Relaxed point defects in LaScSe3 (Pnma)

Each is one defect in a periodic cell, named by the atoms that it adds and removes. Nearby atoms may have rearranged, and its site needn't be the most stable one. Unless it was free, the lattice is the bulk crystal's, which may come from another functional.

Se in place of one La atom (La11Sc12Se37, charge -5), loosely relaxed in r2SCAN+rVV10:
60
Lattice="-7.5392 0 6.7754 0 -10.0136 6.7754 7.5392 10.0136 6.7754" pbc="T T T"
Sc 0.502 0.289 3.817
Se 0.247 -2.457 4.093
Se 2.486 4.811 4.528
Se -1.575 0.5 5.533
Se -1.397 -5.64 5.577
Se 1.43 1.851 5.698
Se -3.607 -2.575 5.939
Sc 3.267 0.221 6.627
Sc -3.718 -0.033 6.808
La -0.74 -2.666 6.886
Sc 3.665 5.115 6.875
La 6.731 7.624 7.205
Se 3.836 2.644 7.595
Se -3.976 2.466 7.811
Se 1.371 -4.534 7.981
Se -6.172 -0.534 7.96
Se 1.355 5.787 8.031
Se 1.323 -0.802 8.064
Se -2.177 -0.935 8.774
Se -2.314 -4.585 8.905
Se 5.076 9.503 8.973
Se 5.109 5.703 9.082
Se -0.255 -7.532 9.283
Se -0.385 2.504 9.618
La -4.438 -2.734 9.857
La 2.963 -2.509 9.91
La 2.909 7.653 9.92
Sc -0.104 -0.03 10.15
Sc -0.062 5.018 10.159
Sc 7.516 5.012 10.156
Sc 0.015 -5.083 10.314
La 4.516 2.502 10.348
La -2.957 -7.614 10.435
Se -4.456 -0.042 10.77
La -3.202 2.584 10.812
Se 0.199 -2.526 11.092
Se 0.186 7.562 11.112
Se -5.183 -5.661 11.33
Se 2.327 0.597 11.328
Se 2.352 4.412 11.317
Se -5.229 -9.42 11.373
Se -1.463 -5.68 12.387
Se -1.46 0.474 12.433
Se 6.092 0.701 12.405
Se -1.415 4.622 12.462
Se 4.044 -2.402 12.729
Se -3.696 -2.531 12.811
La 0.647 2.499 13.092
La -6.687 -7.543 13.352
Sc -3.717 -5.063 13.543
Sc 3.73 4.955 13.523
Sc 3.702 0.049 13.579
La -0.926 -2.383 13.822
Se 3.36 2.52 14.426
Se 1.309 -0.53 14.745
Se 1.359 5.583 14.702
Se -2.344 -4.338 15.737
Se -2.471 -0.499 15.778
Se -0.231 2.533 16.046
Sc -0.122 0.027 16.959

Se in place of one La atom (La11Sc12Se37, charge -2, atomic moments summing to 0.7 μB), loosely relaxed in r2SCAN+rVV10:
60
Lattice="-7.5392 0 6.7754 0 -10.0136 6.7754 7.5392 10.0136 6.7754" pbc="T T T"
Sc 0.006 0.074 3.454
Se 0.159 -2.495 4.184
Se 2.437 0.493 4.444
Se 2.427 4.495 4.476
Se -1.452 -5.629 5.565
Se -1.431 0.617 5.591
Se -3.612 -2.518 5.93
La 0.775 -7.517 6.481
Sc -3.738 0.025 6.724
Sc 3.524 0.025 6.767
Sc 3.557 4.992 6.772
La -0.851 -2.607 6.993
Se 4.444 2.508 7.05
La 6.718 7.52 7.076
Se -4.048 2.5 7.675
Se 1.358 -4.474 7.944
Se -6.189 -0.56 7.916
Se 1.371 -0.853 7.979
Se 2.259 2.465 8.005
Se 1.363 5.812 7.989
Se -2.362 -0.646 8.918
Se -2.416 -4.428 8.986
Se 5.069 5.563 8.977
Se 5.15 9.464 8.955
Se -0.305 -7.507 9.233
Se -0.267 2.494 9.412
La 2.982 -2.62 9.928
La -4.594 -2.453 9.87
La 2.963 7.6 9.889
Sc -0.015 -0.048 10.104
Sc -0.011 5.036 10.126
Sc 7.489 5.005 10.147
La 4.46 2.519 10.174
Sc -0.011 -5.075 10.25
La -2.993 -7.495 10.466
La -2.993 2.514 10.498
Se 0.223 -2.55 11.02
Se 0.205 7.564 11.028
Se -5.2 -9.414 11.306
Se -5.219 -5.603 11.327
Se 2.365 0.566 11.303
Se 2.356 4.421 11.33
Se -1.371 0.406 12.309
Se 6.062 0.678 12.304
Se -1.435 -5.632 12.385
Se -1.336 4.605 12.352
Se -3.636 -2.506 12.694
Se 3.967 -2.491 12.735
La 0.736 2.479 13.122
Sc -3.75 -5.037 13.5
Sc 3.744 0.038 13.524
Sc 3.726 4.975 13.56
La -0.885 -2.444 13.767
Se 3.409 2.507 14.442
Se 1.349 -0.565 14.708
Se 1.368 5.628 14.733
Se -2.357 -4.403 15.708
Se -2.476 -0.551 15.741
Se -0.208 2.522 16.037
Sc -0.072 0.03 16.905

Se in place of one La atom (La11Sc12Se37, charge -4, atomic moments summing to 0.7 μB), loosely relaxed in r2SCAN+rVV10:
60
Lattice="-7.5392 0 6.7754 0 -10.0136 6.7754 7.5392 10.0136 6.7754" pbc="T T T"
Sc 0.302 0.18 3.65
Se 0.26 -2.476 4.183
Se 2.478 4.75 4.536
Se -1.397 -5.622 5.599
Se -1.575 0.504 5.567
Se 1.452 1.618 5.561
Se -3.593 -2.562 5.956
Sc 3.394 0.15 6.657
Sc -3.749 -0.022 6.795
Sc 3.659 5.072 6.88
La -0.758 -2.617 6.974
La 6.707 7.575 7.161
Se 3.69 2.606 7.635
Se -3.996 2.477 7.76
Se -6.197 -0.572 7.925
Se 1.373 -4.516 7.973
Se 1.369 5.793 8.032
Se 1.365 -0.789 8.08
Se -2.247 -0.85 8.854
Se -2.332 -4.546 8.954
Se 5.14 9.498 9.003
Se 5.12 5.682 9.082
Se -0.272 -7.509 9.277
Se -0.311 2.52 9.513
La -4.491 -2.689 9.853
La 2.958 -2.533 9.937
La 2.933 7.646 9.924
Sc -0.077 -0.005 10.147
Sc -0.031 5.022 10.151
Sc 7.515 5.007 10.171
Sc 0.02 -5.058 10.307
La 4.503 2.516 10.375
La -2.959 -7.591 10.478
Se -4.55 0.133 10.737
La -3.071 2.665 10.664
Se 0.191 -2.509 11.09
Se 0.189 7.559 11.09
Se -5.177 -5.642 11.345
Se -5.236 -9.414 11.359
Se 2.34 0.589 11.357
Se 2.346 4.423 11.353
Se -1.424 -5.671 12.408
Se -1.469 0.544 12.406
Se 6.091 0.685 12.385
Se -1.4 4.575 12.459
Se -3.659 -2.522 12.76
Se 3.997 -2.418 12.765
La 0.691 2.488 13.144
La -6.71 -7.527 13.334
Sc -3.707 -5.052 13.546
Sc 3.743 4.963 13.547
Sc 3.737 0.056 13.598
La -0.902 -2.398 13.836
Se 3.39 2.523 14.46
Se 1.334 -0.538 14.75
Se 1.355 5.584 14.716
Se -2.352 -4.359 15.755
Se -2.479 -0.516 15.767
Se -0.255 2.533 16.05
Sc -0.115 0.025 16.946

Se in place of one Sc atom (La12Sc11Se37, charge -1), loosely relaxed in r2SCAN+rVV10:
60
Lattice="-7.5392 0 6.7754 0 -10.0136 6.7754 7.5392 10.0136 6.7754" pbc="T T T"
Se 0.226 0.09 2.61
Se 0.214 -2.42 4.034
Se 2.365 4.346 4.55
Se 2.58 0.568 4.696
Se -1.317 0.57 5.464
Se -1.443 -5.467 5.554
Se -3.593 -2.437 5.981
La 0.825 2.384 6.483
Sc -3.513 0.147 6.711
Sc 3.763 5.013 6.766
La -0.733 -2.478 6.878
La 6.665 7.854 7.409
Se -4.141 2.513 7.651
Se -5.779 -0.818 7.797
Se 3.528 2.529 7.757
Se 1.399 -4.416 7.92
Se 1.421 -0.614 7.96
Se 1.352 5.587 7.969
Se -0.342 -7.551 8.924
Se -2.318 -4.433 8.941
Se -2.278 -0.629 8.954
Se 5.113 5.632 8.979
Se 4.703 9.469 9.073
Se -0.219 2.48 9.295
La 2.993 -2.536 9.879
La -4.463 -2.516 10.014
La 2.837 7.457 9.954
Sc 0.028 -5.026 10.148
Sc 7.498 5.092 10.085
Sc 0.03 -0.018 10.163
Sc -0.039 4.983 10.204
La -2.986 -7.611 10.339
La -2.966 2.415 10.429
La 4.535 2.502 10.549
Se 0.256 -2.555 11.038
Se -5.082 -5.498 11.239
Se 0.147 7.468 11.212
Se -5.184 -9.414 11.374
Se 2.326 0.608 11.363
Se 2.338 4.409 11.351
Se -1.39 -5.709 12.305
Se -1.332 0.525 12.41
Se -1.474 4.304 12.352
Se 6.128 0.596 12.517
Se 4.047 -2.512 12.68
Se -3.545 -2.512 12.812
La -6.744 -7.372 12.949
La 0.71 2.516 13.376
Sc -3.727 -5.035 13.534
Sc 3.609 -0.049 13.592
Sc -3.687 0.058 13.627
Sc 3.696 5.064 13.563
La -0.792 -2.51 13.839
Se 3.513 2.534 14.309
Se 1.31 5.608 14.665
Se 1.257 -0.576 14.784
Se -2.365 -4.448 15.751
Se -2.372 -0.604 15.864
Se -0.208 2.493 16.278
Sc -0.055 -0.087 17.071

Se in place of one Sc atom (La12Sc11Se37, charge -3), loosely relaxed in r2SCAN+rVV10:
60
Lattice="-7.5392 0 6.7754 0 -10.0136 6.7754 7.5392 10.0136 6.7754" pbc="T T T"
Sc -0.007 -5.043 3.427
Se 0.094 -2.513 3.983
Se 2.357 4.455 4.539
Se 2.447 0.587 4.703
Se -1.444 -5.613 5.632
Se -3.289 -2.588 5.551
Se -1.382 0.526 5.595
La 0.723 2.451 6.35
La 0.74 -7.415 6.642
Sc -3.837 -4.899 6.784
La -0.724 -2.417 6.846
Sc -3.65 0.09 6.762
Sc 3.768 4.984 6.757
Sc 3.776 0.066 6.867
Se -5.442 -1.671 7.259
La 6.755 7.75 7.488
Se -3.981 2.571 7.628
Se 3.405 2.531 7.731
Se 1.317 5.575 7.922
Se 1.375 -4.345 7.959
Se 1.409 -0.616 8.035
Se -6.568 0.075 8.451
Se -2.449 -4.166 8.933
Se -2.37 -0.549 9.018
Se 5.098 5.534 8.992
Se 4.916 9.509 9.098
Se -0.259 2.494 9.254
Se -0.267 -7.404 9.433
La 2.874 7.479 9.752
La 2.969 -2.52 10.011
Sc -0.128 -4.928 10.106
La -4.661 -2.255 10.078
Sc -0.022 0.014 10.202
Sc -0.042 4.976 10.187
La -3.011 2.441 10.442
La -2.961 -7.648 10.477
La 4.516 2.497 10.508
Se 0.233 -2.474 11.133
Se 0.164 7.469 11.092
Se -5.149 -5.575 11.331
Se 2.319 4.385 11.344
Se 2.334 0.591 11.395
Se -5.265 -9.348 11.461
Se -1.458 -5.58 12.346
Se -1.479 4.294 12.334
Se -1.389 0.593 12.441
Se 6.096 0.621 12.473
Se -3.529 -2.461 12.798
Se 4.066 -2.49 12.815
La 0.767 2.512 13.382
Sc -3.786 -4.973 13.537
Sc 3.724 0.036 13.644
La -0.823 -2.458 13.935
Se 3.564 2.568 14.419
Se 1.216 5.317 14.674
Se 1.303 -0.529 14.777
Se -2.402 -4.393 15.78
Se -2.416 -0.579 15.877
Se -0.314 2.436 16.162
Sc -0.037 -0.037 17.092

Se in place of one Sc atom (La12Sc11Se37, charge -2, atomic moments summing to 0.7 μB), relaxed in r2SCAN+rVV10:
60
Lattice="-7.5392 0 6.7754 0 -10.0136 6.7754 7.5392 10.0136 6.7754" pbc="T T T"
Sc -0.025 -4.992 3.45
Se 0.071 -2.461 4.027
Se 2.357 4.442 4.548
Se 2.447 0.581 4.69
Se -1.459 -5.561 5.641
Se -3.316 -2.568 5.572
Se -1.385 0.529 5.595
La 0.737 2.447 6.367
La 0.728 -7.405 6.606
Sc -3.842 -4.931 6.815
Sc -3.612 0.111 6.763
Sc 3.761 4.991 6.76
La -0.705 -2.439 6.909
Sc 3.775 0.069 6.861
Se -5.406 -1.789 7.257
La 6.707 7.733 7.404
Se -4.011 2.56 7.645
Se 3.418 2.537 7.724
Se 1.319 5.573 7.93
Se 1.382 -4.366 7.965
Se 1.407 -0.612 8.029
Se -6.484 0.015 8.393
Se -2.451 -4.206 8.955
Se -2.374 -0.578 9.006
Se 5.091 5.569 9.001
Se 4.954 9.511 9.075
Se -0.261 2.492 9.265
Se -0.249 -7.451 9.4
La 2.858 7.514 9.717
La 2.967 -2.519 9.991
Sc -0.1 -4.97 10.115
La -4.646 -2.288 10.131
Sc -0.019 0.006 10.2
Sc -0.042 4.978 10.191
La -2.956 -7.632 10.459
La -3.008 2.451 10.453
La 4.514 2.509 10.497
Se 0.227 -2.492 11.114
Se 0.153 7.487 11.069
Se -5.16 -5.561 11.339
Se 2.332 0.599 11.391
Se 2.316 4.396 11.363
Se -5.253 -9.366 11.468
Se -1.456 -5.606 12.348
Se -1.397 0.584 12.429
Se -1.477 4.324 12.35
Se 6.097 0.639 12.473
Se -3.532 -2.468 12.832
Se 4.03 -2.485 12.802
La 0.74 2.507 13.357
Sc -3.776 -4.984 13.548
Sc 3.719 0.04 13.631
La -0.811 -2.459 13.928
Se 3.529 2.565 14.422
Se 1.219 5.365 14.7
Se 1.295 -0.5 14.766
Se -2.4 -4.4 15.784
Se -2.414 -0.569 15.87
Se -0.292 2.481 16.173
Sc -0.046 -0.012 17.078

La in place of one Se atom (La13Sc12Se35, charge +1), loosely relaxed in r2SCAN+rVV10:
60
Lattice="-7.5392 0 6.7754 0 -10.0136 6.7754 7.5392 10.0136 6.7754" pbc="T T T"
Sc 0.035 0.029 3.369
Se 0.302 -2.463 4.201
Se 2.378 0.665 4.581
Se 2.373 4.389 4.571
Se -1.373 -5.542 5.54
Se -1.396 0.667 5.545
Se -3.446 -2.555 5.751
Sc -3.784 -0.124 6.51
La 0.715 2.519 6.706
Sc 3.709 -0.071 6.867
Sc 3.747 5.081 6.865
La -0.759 -2.532 7.01
Se 3.564 2.503 7.674
Se 1.44 -4.512 7.883
Se -6.047 -0.445 7.896
Se 1.327 -0.531 7.957
Se 1.331 5.489 7.962
Se -2.476 -0.5 8.826
Se -2.341 -4.429 8.907
Se 5.19 9.452 8.949
La -4.03 2.464 8.964
Se 5.17 5.681 9.023
Se -0.037 -7.51 9.133
Se -0.743 2.496 9.366
La -4.512 -2.492 9.778
La 2.937 7.511 9.794
La 2.931 -2.537 9.883
Sc 0.022 -5.043 10.135
Sc -0.132 0.021 10.175
Sc -0.139 4.968 10.179
La -2.903 -7.522 10.313
La 4.546 2.51 10.513
Se 0.145 -2.533 10.909
Se 0.185 7.508 10.904
Se -5.143 -9.422 11.166
Se -5.128 -5.613 11.16
Se 2.321 0.595 11.293
Se 2.308 4.379 11.296
La -2.782 2.524 11.685
Se -1.419 -5.657 12.327
Se 6.154 0.545 12.321
Se -3.507 -2.455 12.57
Se -1.211 0.329 12.602
Se -1.198 4.699 12.611
Se 4.009 -2.503 12.66
La -6.74 -7.503 12.963
Sc -3.824 -4.894 13.307
La 0.907 2.49 13.35
Sc 3.77 -0.028 13.497
Sc 3.77 5.025 13.471
La -0.781 -2.567 13.797
La -0.743 7.607 13.764
Se 3.661 2.506 14.278
Se 1.419 -0.608 14.674
Se 1.45 5.663 14.681
Se -2.533 -4.538 15.639
Se -2.412 -0.681 15.788
Se -0.258 2.517 16.09
Sc -0.033 -0.023 16.852
Sc -0.008 5.063 16.858

La in place of one Se atom (La13Sc12Se35, charge +3, atomic moments summing to 1 μB), loosely relaxed in r2SCAN+rVV10:
60
Lattice="-7.5392 0 6.7754 0 -10.0136 6.7754 7.5392 10.0136 6.7754" pbc="T T T"
Sc -0.025 0.005 3.399
Se 0.271 -2.48 4.237
Se 2.373 0.599 4.593
Se 2.386 4.451 4.595
Se -1.35 -5.599 5.595
Se -1.46 0.651 5.612
Se -3.412 -2.615 5.744
La 0.954 2.515 6.457
Sc -3.964 -0.29 6.551
Sc 3.732 -0.097 6.864
Sc 3.772 5.097 6.866
La -0.757 -2.536 7.037
Se 3.696 2.495 7.51
La -2.514 2.499 7.661
Se -6.159 -0.481 7.948
Se 1.363 5.51 7.941
Se 1.38 -4.482 7.973
Se 1.383 -0.612 7.972
Se -2.476 -0.385 8.885
Se -2.375 -4.399 8.97
Se 5.164 5.647 9.022
Se 5.168 9.467 8.989
Se -0.154 -7.51 9.334
Se -0.214 2.483 9.468
La -4.566 -2.455 9.798
La 2.946 7.53 9.798
La 2.969 -2.576 9.982
La -2.998 -7.517 10.234
Sc -0.032 -5.03 10.166
Sc -0.025 -0.065 10.196
Sc -0.029 5.038 10.188
La 4.542 2.52 10.48
Se 0.177 7.532 10.924
Se 0.175 -2.548 11.008
La -2.879 2.505 11.2
Se -5.19 -9.366 11.258
Se -5.177 -5.665 11.267
Se 2.366 0.552 11.307
Se 2.344 4.424 11.316
Se -1.476 -5.669 12.38
Se 6.167 0.595 12.357
Se -3.376 -2.402 12.506
Se -1.3 0.459 12.511
Se -1.298 4.571 12.505
Se 4 -2.493 12.751
La -6.737 -7.51 13.267
Sc -3.982 -4.711 13.342
La 0.839 2.492 13.284
Sc 3.788 0.002 13.513
Sc 3.776 5.001 13.513
La -0.751 7.552 13.796
La -0.744 -2.504 13.889
Se 3.606 2.508 14.255
Se 1.413 -0.557 14.709
Se 1.433 5.638 14.715
Se -2.493 -4.649 15.681
Se -2.417 -0.681 15.796
Se -0.294 2.524 16.029
Sc -0.033 0.045 16.893
Sc -0.009 5.017 16.91

La in place of one Se atom (La13Sc12Se35, charge +5), loosely relaxed in r2SCAN+rVV10:
60
Lattice="-7.5392 0 6.7754 0 -10.0136 6.7754 7.5392 10.0136 6.7754" pbc="T T T"
Sc -0.024 -4.988 3.408
Sc -0.05 -0.005 3.419
Se 0.283 -2.479 4.282
Se 2.342 0.6 4.596
Se 2.365 4.483 4.605
Se -1.419 -5.584 5.605
Se -3.349 -2.684 5.64
Se -1.533 0.69 5.646
La 0.94 2.525 6.421
La 0.577 -7.542 6.484
Sc -3.941 -0.47 6.503
Sc 3.699 -0.093 6.888
Sc 3.762 5.076 6.895
La -0.734 -2.607 7.09
Se 3.679 2.483 7.501
La -2.633 2.522 7.668
Se -6.152 -0.44 7.926
Se 1.334 5.49 7.945
Se 1.421 -4.548 7.992
Se 1.363 -0.632 7.964
Se -2.548 -0.341 8.844
Se -2.422 -4.419 8.988
Se 5.16 5.619 9.046
Se 5.159 9.478 9.001
Se -0.327 2.493 9.337
Se -0.154 -7.515 9.384
La 2.935 7.515 9.72
La -4.602 -2.421 9.775
La 2.948 -2.555 10.066
La -3.029 -7.513 10.206
Sc -0.048 -5.034 10.177
Sc -0.014 -0.038 10.186
Sc -0.031 5.044 10.202
La 4.491 2.52 10.47
Se 0.1 -2.535 10.932
Se 0.192 7.526 10.938
La -2.926 2.498 11.21
Se 2.319 0.55 11.311
Se 2.282 4.386 11.328
Se -5.196 -9.325 11.372
Se -5.173 -5.721 11.426
Se 6.089 0.543 12.342
Se -1.537 -5.666 12.414
Se -3.29 -2.318 12.395
Se -1.302 0.482 12.492
Se -1.334 4.564 12.486
Se 3.938 -2.495 12.842
Sc -3.967 -4.493 13.325
La 0.8 2.508 13.373
Sc 3.743 0.009 13.527
Sc 3.708 4.996 13.529
La -0.779 7.542 13.798
La -0.691 -2.464 13.869
Se 3.614 2.51 14.223
Se 1.396 -0.499 14.75
Se 1.413 5.634 14.769
Se -2.557 -4.65 15.652
Se -2.423 -0.708 15.781
Se -0.284 2.524 16.135
Sc -0.062 0.024 16.914

La in place of one Se atom (La13Sc12Se35, charge -1), loosely relaxed in r2SCAN+rVV10:
60
Lattice="-7.5392 0 6.7754 0 -10.0136 6.7754 7.5392 10.0136 6.7754" pbc="T T T"
Sc -0.048 0.039 3.432
Se 0.198 -2.485 4.242
Se 2.335 0.584 4.593
Se 2.355 4.446 4.576
Se -1.383 -5.657 5.592
Se -1.449 0.631 5.647
Se -3.465 -2.557 5.791
La 0.884 2.515 6.545
Sc -3.939 -0.159 6.592
Sc 3.722 -0.101 6.795
Sc 3.753 5.097 6.793
La 6.751 7.565 7.041
La -0.817 -2.512 7.067
Se 3.719 2.497 7.454
La -2.364 2.494 7.885
Se 1.356 5.549 7.927
Se 1.331 -4.472 7.963
Se 1.369 -0.631 7.955
Se -6.193 -0.481 7.951
Se -2.494 -0.429 8.893
Se -2.415 -4.338 8.993
Se 5.117 5.651 9.002
Se 5.126 9.435 9.004
Se -0.323 -7.509 9.291
Se 0.078 2.487 9.587
La -4.629 -2.435 9.821
La 2.91 -2.577 9.939
La 2.891 7.511 9.855
Sc -0.095 -0.036 10.14
Sc -0.112 5.006 10.128
Sc 7.478 5.009 10.13
Sc -0.062 -5.052 10.202
La 4.504 2.518 10.406
La -3.075 -7.531 10.491
Se 0.135 7.53 10.946
Se 0.178 -2.543 11.039
La -2.921 2.497 11.032
Se -5.259 -9.446 11.24
Se -5.255 -5.59 11.226
Se 2.396 0.52 11.336
Se 2.384 4.487 11.33
Se -1.471 -5.667 12.403
Se 6.147 0.655 12.366
Se -3.477 -2.48 12.546
Se -1.336 0.461 12.491
Se -1.334 4.549 12.473
Se 4.015 -2.469 12.695
La 0.825 2.494 13.153
La -6.628 -7.504 13.336
Sc -3.971 -4.865 13.372
Sc 3.777 5.008 13.534
Sc 3.768 0.038 13.56
La -0.822 -2.529 13.875
Se 3.485 2.527 14.413
Se 1.376 -0.63 14.688
Se 1.401 5.682 14.707
Se -2.523 -4.605 15.672
Se -2.45 -0.683 15.781
Se -0.328 2.517 15.956
Sc -0.064 0.037 16.894

La in place of one Se atom (La13Sc12Se35, charge +2, atomic moments summing to 1.6 μB), relaxed in r2SCAN+rVV10:
60
Lattice="-7.5392 0 6.7754 0 -10.0136 6.7754 7.5392 10.0136 6.7754" pbc="T T T"
Sc -0.019 0.012 3.399
Se 0.258 -2.49 4.214
Se 2.361 0.578 4.597
Se 2.373 4.467 4.597
Se -1.346 -5.615 5.594
Se -1.451 0.625 5.58
Se -3.435 -2.603 5.771
La 0.892 2.513 6.463
Sc -3.92 -0.24 6.555
Sc 3.723 -0.084 6.858
Sc 3.757 5.096 6.853
La -0.758 -2.538 7.02
Se 3.676 2.5 7.499
La -2.402 2.497 7.708
Se -6.145 -0.481 7.937
Se 1.354 5.529 7.949
Se 1.381 -4.489 7.959
Se 1.38 -0.627 7.983
Se -2.446 -0.4 8.893
Se -2.371 -4.38 8.962
Se 5.155 5.642 9.019
Se 5.163 9.453 8.981
Se -0.189 -7.509 9.317
Se -0.128 2.486 9.553
La -4.562 -2.446 9.802
La 2.942 7.532 9.816
La 2.97 -2.59 9.964
Sc -0.031 -5.035 10.173
Sc -0.029 -0.068 10.2
Sc -0.033 5.045 10.196
La -3.004 -7.524 10.286
La 4.542 2.526 10.447
Se 0.18 7.541 10.947
Se 0.19 -2.547 11.02
La -2.928 2.507 11.144
Se -5.199 -9.379 11.254
Se -5.191 -5.664 11.26
Se 2.388 0.542 11.309
Se 2.366 4.445 11.32
Se -1.477 -5.648 12.349
Se 6.169 0.622 12.354
Se -3.419 -2.417 12.539
Se -1.323 0.46 12.505
Se -1.316 4.568 12.506
Se 4.011 -2.489 12.733
La 0.826 2.492 13.224
La -6.703 -7.51 13.289
Sc -3.951 -4.77 13.344
Sc 3.793 0.009 13.521
Sc 3.784 4.997 13.522
La -0.754 7.558 13.811
La -0.763 -2.502 13.878
Se 3.563 2.509 14.3
Se 1.408 -0.572 14.703
Se 1.431 5.646 14.713
Se -2.464 -4.637 15.686
Se -2.422 -0.675 15.798
Se -0.297 2.519 15.991
Sc -0.035 0.048 16.888
Sc -0.013 5.006 16.9

La in place of one Se atom (La13Sc12Se35, charge +4, atomic moments summing to 0.5 μB), relaxed in r2SCAN+rVV10:
60
Lattice="-7.5392 0 6.7754 0 -10.0136 6.7754 7.5392 10.0136 6.7754" pbc="T T T"
Sc -0.055 -0.012 3.415
Se 0.281 -2.489 4.277
Se 2.332 0.598 4.606
Se 2.366 4.475 4.601
Se -1.384 -5.6 5.622
Se -1.501 0.678 5.629
Se -3.438 -2.61 5.768
La 0.947 2.541 6.438
La 0.7 -7.572 6.498
Sc -4.006 -0.294 6.555
Sc 3.69 -0.08 6.888
Sc 3.76 5.082 6.89
La -0.772 -2.564 7.068
Se 3.672 2.493 7.526
La -2.525 2.522 7.649
Se -6.207 -0.49 7.941
Se 1.338 5.508 7.946
Se 1.41 -4.513 7.974
Se 1.356 -0.629 7.979
Se -2.525 -0.327 8.89
Se -2.406 -4.412 8.982
Se 5.151 5.634 9.047
Se 5.15 9.465 9.001
Se -0.165 -7.518 9.365
Se -0.264 2.48 9.422
La -4.601 -2.441 9.737
La 2.93 7.534 9.801
La 2.947 -2.561 10.041
La -3.024 -7.528 10.217
Sc -0.046 -5.035 10.158
Sc -0.036 -0.052 10.203
Sc -0.027 5.033 10.201
Sc 7.507 5.015 10.179
La 4.514 2.518 10.49
Se 0.143 7.519 10.913
Se 0.122 -2.546 10.973
La -2.926 2.484 11.203
Se -5.22 -9.382 11.266
Se 2.336 0.545 11.312
Se 2.307 4.414 11.326
Se -5.173 -5.714 11.375
Se 6.119 0.558 12.347
Se -1.529 -5.647 12.38
Se -3.344 -2.328 12.412
Se -1.319 0.47 12.514
Se -1.335 4.558 12.493
Se 3.956 -2.5 12.803
Sc -3.972 -4.531 13.308
La 0.804 2.494 13.328
Sc 3.758 0.001 13.524
Sc 3.737 4.998 13.523
La -0.781 7.529 13.794
La -0.721 -2.477 13.876
Se 3.595 2.504 14.241
Se 1.393 -0.54 14.722
Se 1.401 5.604 14.748
Se -2.554 -4.66 15.647
Se -2.439 -0.698 15.784
Se -0.303 2.524 16.079
Sc -0.062 0.033 16.895

Sc in place of one Se atom (La12Sc13Se35, charge +1, atomic moments summing to 1.3 μB), loosely relaxed in r2SCAN+rVV10:
60
Lattice="-7.5392 0 6.7754 0 -10.0136 6.7754 7.5392 10.0136 6.7754" pbc="T T T"
Sc -0.029 0.036 3.417
Se 0.247 -2.469 4.244
Se 2.363 0.548 4.589
Se 2.375 4.463 4.57
Se -1.376 -5.579 5.62
Se -1.433 0.654 5.657
Se -3.503 -2.528 5.883
La 0.961 2.519 6.454
Sc -3.901 -0.1 6.641
Sc -3.767 -5 6.8
Sc 3.8 5.041 6.797
La -0.765 -2.514 7.05
Sc -2.218 2.53 7.581
Se 3.664 2.493 7.607
Se 1.38 -4.524 7.933
Se 1.406 5.566 7.945
Se 1.436 -0.672 7.979
Se -6.165 -0.469 7.951
Se -2.435 -0.284 8.895
Se -2.38 -4.332 9.003
Se 5.154 5.65 8.999
Se 5.153 9.438 9.005
Se -0.258 -7.509 9.296
Se -0.149 2.475 9.316
La -4.557 -2.385 9.839
La 2.996 -2.658 9.9
La 2.941 7.528 9.871
Sc 7.506 5.04 10.145
Sc -0.033 -5.052 10.174
Sc 0.032 -0.036 10.182
Sc 0.003 4.995 10.17
La -3.028 -7.532 10.433
La 4.532 2.548 10.474
La -2.952 2.486 10.728
Se 0.142 7.505 10.929
Se 0.215 -2.539 10.987
Se -5.223 -9.428 11.28
Se -5.217 -5.638 11.265
Se 2.378 0.597 11.34
Se 2.359 4.453 11.355
Se -1.432 -5.672 12.394
Se -1.337 0.504 12.427
Se 6.15 0.615 12.372
Se -1.338 4.48 12.422
Se -3.473 -2.486 12.617
Se 4.004 -2.487 12.698
La -6.702 -7.506 13.291
La 0.792 2.495 13.279
Sc -3.903 -4.91 13.375
Sc -3.755 -0.041 13.59
Sc 3.773 0.02 13.554
La -0.757 -2.534 13.836
La -0.776 7.562 13.795
Se 3.534 2.523 14.39
Se 1.39 -0.589 14.709
Se 1.407 5.679 14.736
Se -2.452 -4.78 15.651
Se -2.401 -0.713 15.772
Se -0.289 2.523 16.057
Sc -0.053 0.025 16.902

Sc in place of one Se atom (La12Sc13Se35, charge +3, atomic moments summing to 1.1 μB), loosely relaxed in r2SCAN+rVV10:
60
Lattice="-7.5392 0 6.7754 0 -10.0136 6.7754 7.5392 10.0136 6.7754" pbc="T T T"
Sc -0.065 0.01 3.405
Se 0.247 -2.472 4.247
Se 2.332 0.532 4.593
Se 2.339 4.485 4.579
Se -1.412 -5.566 5.615
Se -1.477 0.673 5.667
Se -3.526 -2.528 5.915
La 0.952 2.512 6.385
La 0.721 -7.509 6.514
Sc -3.91 -0.134 6.617
Sc 3.751 5.076 6.84
Sc 3.728 -0.072 6.856
La -0.768 -2.551 7.041
La 6.75 7.563 7.023
Se 3.658 2.49 7.52
Sc -2.115 2.501 7.659
Se 1.372 -4.546 7.944
Se -6.179 -0.441 7.945
Se 1.388 -0.675 7.984
Se 1.363 5.562 7.958
Se -2.502 -0.155 8.909
Se -2.405 -4.351 9.011
Se 5.13 5.649 9.012
Se 5.129 9.451 9.009
Se -0.238 -7.514 9.349
Se -0.124 2.484 9.358
La -4.575 -2.368 9.81
La 2.968 -2.656 9.933
La 2.923 7.531 9.886
Sc 7.491 5.037 10.148
Sc -0.065 -5.046 10.163
Sc 0.014 -0.045 10.199
Sc -0.022 5.023 10.195
La -3.056 -7.537 10.341
La 4.491 2.555 10.454
La -2.999 2.49 10.913
Se 0.111 7.52 10.926
Se 0.154 -2.544 10.965
Se -5.24 -9.393 11.308
Se -5.231 -5.686 11.309
Se 2.345 0.586 11.332
Se 2.325 4.46 11.36
Se -1.496 -5.698 12.419
Se -1.358 0.493 12.445
Se 6.107 0.619 12.356
Se -1.36 4.495 12.448
Se -3.477 -2.475 12.594
Se 3.982 -2.491 12.713
La 0.771 2.492 13.31
Sc -3.924 -4.841 13.356
Sc 3.744 0.008 13.54
Sc 3.735 5.005 13.58
La -0.749 -2.504 13.84
Se 3.538 2.516 14.339
Se 1.382 -0.569 14.73
Se 1.393 5.676 14.757
Se -2.523 -4.884 15.668
Se -2.43 -0.726 15.775
Se -0.317 2.528 16.071
Sc -0.079 0.035 16.899
